Relaxed structures: Ir(001) on YOF(0001) (rhombohedral oxyfluoride structure)

The metal film is strained to fit the substrate, and the learned potential PET-MAD placed it. DFT then relaxed the substrate's upper half and the film's two nearest planes, with the rest of the film rigid.

The substrate's slab alone (32 F, 32 O and 32 Y atoms), relaxed in r2SCAN+rVV10:
96
Lattice="7.572 0 0 0 13.1151 0 0 0 30.8943" pbc="T T F"
F -0.001 -0.001 5.5
F 3.785 -0.001 5.5
F 1.892 3.277 5.5
F 5.678 3.277 5.5
F -0.001 6.556 5.5
F 3.785 6.556 5.5
F 1.892 9.835 5.5
F 5.678 9.835 5.5
Y 1.893 1.092 6.562
Y 5.679 1.092 6.562
Y 0 4.37 6.562
Y 3.786 4.37 6.562
Y 1.893 7.649 6.562
Y 5.679 7.649 6.562
Y 0 10.928 6.562
Y 3.786 10.928 6.562
O -0.001 2.185 7.127
O 3.785 2.185 7.127
O 1.892 5.463 7.127
O 5.678 5.463 7.127
O -0.001 8.742 7.127
O 3.785 8.742 7.127
O 1.892 12.021 7.127
O 5.678 12.021 7.127
O 1.893 1.092 8.813
O 5.679 1.092 8.813
O 0 4.371 8.813
O 3.786 4.371 8.813
O 1.893 7.65 8.813
O 5.679 7.65 8.813
O 0 10.928 8.813
O 3.786 10.928 8.813
Y 0 2.185 9.375
Y 3.786 2.185 9.375
Y 1.893 5.464 9.375
Y 5.679 5.464 9.375
Y 0 8.743 9.375
Y 3.786 8.743 9.375
Y 1.893 12.021 9.375
Y 5.679 12.021 9.375
F 0 0 10.426
F 3.786 0 10.426
F 1.893 3.279 10.426
F 5.679 3.279 10.426
F 0 6.558 10.426
F 3.786 6.558 10.426
F 1.893 9.836 10.426
F 5.679 9.836 10.426
F 0 2.186 11.783
F 3.786 2.186 11.783
F 1.893 5.465 11.783
F 5.679 5.465 11.783
F 0 8.743 11.783
F 3.786 8.743 11.783
F 1.893 12.022 11.783
F 5.679 12.022 11.783
Y 0 -0.001 12.832
Y 3.786 -0.001 12.832
Y 1.893 3.278 12.832
Y 5.679 3.278 12.832
Y 0 6.557 12.832
Y 3.786 6.557 12.832
Y 1.893 9.836 12.832
Y 5.679 9.836 12.832
O 1.893 1.092 13.394
O 5.679 1.092 13.394
O 0 4.371 13.394
O 3.786 4.371 13.394
O 1.893 7.65 13.394
O 5.679 7.65 13.394
O 0 10.929 13.394
O 3.786 10.929 13.394
O 3.785 -0.001 15.077
O 7.571 -0.001 15.077
O 1.892 3.278 15.077
O 5.678 3.278 15.077
O 3.785 6.556 15.077
O 7.571 6.556 15.077
O 1.892 9.835 15.077
O 5.678 9.835 15.077
Y 1.892 1.092 15.642
Y 5.678 1.092 15.642
Y 3.785 4.371 15.642
Y 7.571 4.371 15.642
Y 1.892 7.649 15.642
Y 5.678 7.649 15.642
Y 3.785 10.928 15.642
Y 7.571 10.928 15.642
F 3.785 2.185 16.704
F 7.571 2.185 16.704
F 1.892 5.464 16.704
F 5.678 5.464 16.704
F 3.785 8.742 16.704
F 7.571 8.742 16.704
F 1.892 12.021 16.704
F 5.678 12.021 16.704

The strained film alone (60 Ir atoms), relaxed in r2SCAN+rVV10:
60
Lattice="7.572 0 0 0 13.1151 0 0 0 30.8943" pbc="T T F"
Ir 1.427 1.167 18.843
Ir 3.951 1.167 18.843
Ir 6.475 1.167 18.843
Ir 1.427 3.79 18.843
Ir 3.951 3.79 18.843
Ir 6.475 3.79 18.843
Ir 1.427 6.413 18.843
Ir 3.951 6.413 18.843
Ir 6.475 6.413 18.843
Ir 1.427 9.036 18.843
Ir 3.951 9.036 18.843
Ir 6.475 9.036 18.843
Ir 1.427 11.659 18.843
Ir 3.951 11.659 18.843
Ir 6.475 11.659 18.843
Ir 0.165 2.478 20.785
Ir 2.689 2.478 20.785
Ir 5.213 2.478 20.785
Ir 0.165 5.101 20.785
Ir 2.689 5.101 20.785
Ir 5.213 5.101 20.785
Ir 0.165 7.724 20.785
Ir 2.689 7.724 20.785
Ir 5.213 7.724 20.785
Ir 0.165 10.347 20.785
Ir 2.689 10.347 20.785
Ir 5.213 10.347 20.785
Ir 0.165 12.97 20.785
Ir 2.689 12.97 20.785
Ir 5.213 12.97 20.785
Ir 1.427 1.166 22.813
Ir 3.951 1.166 22.813
Ir 6.475 1.166 22.813
Ir 1.427 3.789 22.813
Ir 3.951 3.789 22.813
Ir 6.475 3.789 22.813
Ir 1.427 6.412 22.813
Ir 3.951 6.412 22.813
Ir 6.475 6.412 22.813
Ir 1.427 9.035 22.813
Ir 3.951 9.035 22.813
Ir 6.475 9.035 22.813
Ir 1.427 11.658 22.813
Ir 3.951 11.658 22.813
Ir 6.475 11.658 22.813
Ir 0.165 2.478 24.731
Ir 2.689 2.478 24.731
Ir 5.213 2.478 24.731
Ir 0.165 5.101 24.731
Ir 2.689 5.101 24.731
Ir 5.213 5.101 24.731
Ir 0.165 7.724 24.731
Ir 2.689 7.724 24.731
Ir 5.213 7.724 24.731
Ir 0.165 10.347 24.731
Ir 2.689 10.347 24.731
Ir 5.213 10.347 24.731
Ir 0.165 12.97 24.731
Ir 2.689 12.97 24.731
Ir 5.213 12.97 24.731
